Relaxed point defects in VMo2O6 (P42/mnm)

Each is one defect in a periodic cell, named by the atoms that it adds and removes. Nearby atoms may have rearranged, and its site needn't be the most stable one. Unless it was free, the lattice is the bulk crystal's, which may come from another functional.

One V vacancy (Mo16O48V7, net moment 4.3 μB), relaxed in r2SCAN:
71
Lattice="-9.4753 0 0 0 -9.4753 0 4.7377 4.7377 8.5116" pbc="T T T"
O -8.157 -8.157 0
O -3.457 -8.082 0
O -6.062 -6.062 0
O -1.393 -6.018 0
V -4.738 -4.738 0
V 0 -4.738 0
O -8.082 -3.457 0
O -3.414 -3.414 0
O -6.018 -1.393 0
O -1.318 -1.318 0
V -4.738 0 0
Mo -2.319 -7.156 1.308
Mo -7.139 -7.139 1.26
Mo -7.156 -2.319 1.308
Mo -2.336 -2.336 1.26
O -5.734 -8.503 1.447
O -8.503 -5.734 1.447
O -0.973 -3.742 1.447
O -3.742 -0.973 1.447
O -3.781 -5.695 1.465
O -5.695 -3.781 1.465
O -1.079 -8.396 1.573
O -8.396 -1.079 1.573
O -1.408 -6.088 2.839
O 1.408 -3.388 2.839
O -6.088 -1.408 2.839
O -1.389 -1.389 2.807
O -3.388 1.408 2.839
O 1.389 1.389 2.807
O -6.126 -6.126 2.853
O -3.35 -3.35 2.853
Mo 0 0 2.925
Mo -4.738 -4.738 2.959
Mo 0 -4.738 2.967
Mo -4.738 0 2.967
O 1.045 -1.045 4.246
O -1.045 1.045 4.246
O -3.693 -5.783 4.265
O 1.05 -5.787 4.256
O -5.783 -3.693 4.265
O -1.05 -3.688 4.256
V -2.369 -2.369 4.256
V 2.369 -2.369 4.256
O -3.688 -1.05 4.256
O -5.787 1.05 4.256
V -2.369 2.369 4.256
V 2.369 2.369 4.256
Mo 0 -4.738 5.545
Mo -4.738 0 5.545
Mo -4.738 -4.738 5.587
Mo 0 0 5.553
O -6.127 -6.127 5.704
O -1.35 -6.146 5.673
O -3.348 -3.348 5.704
O 1.35 -3.33 5.673
O -1.388 -1.388 5.658
O -6.146 -1.35 5.673
O -3.33 1.35 5.673
O 1.388 1.388 5.658
O 3.659 -3.659 6.939
O -3.659 3.659 6.939
O 0.957 -0.957 7.046
O -0.957 0.957 7.046
O -0.996 -3.765 7.064
O -3.765 -0.996 7.064
O 3.765 0.996 7.064
O 0.996 3.765 7.064
Mo 2.418 -2.418 7.204
Mo -2.418 2.418 7.204
Mo -2.402 -2.402 7.252
Mo 2.402 2.402 7.252
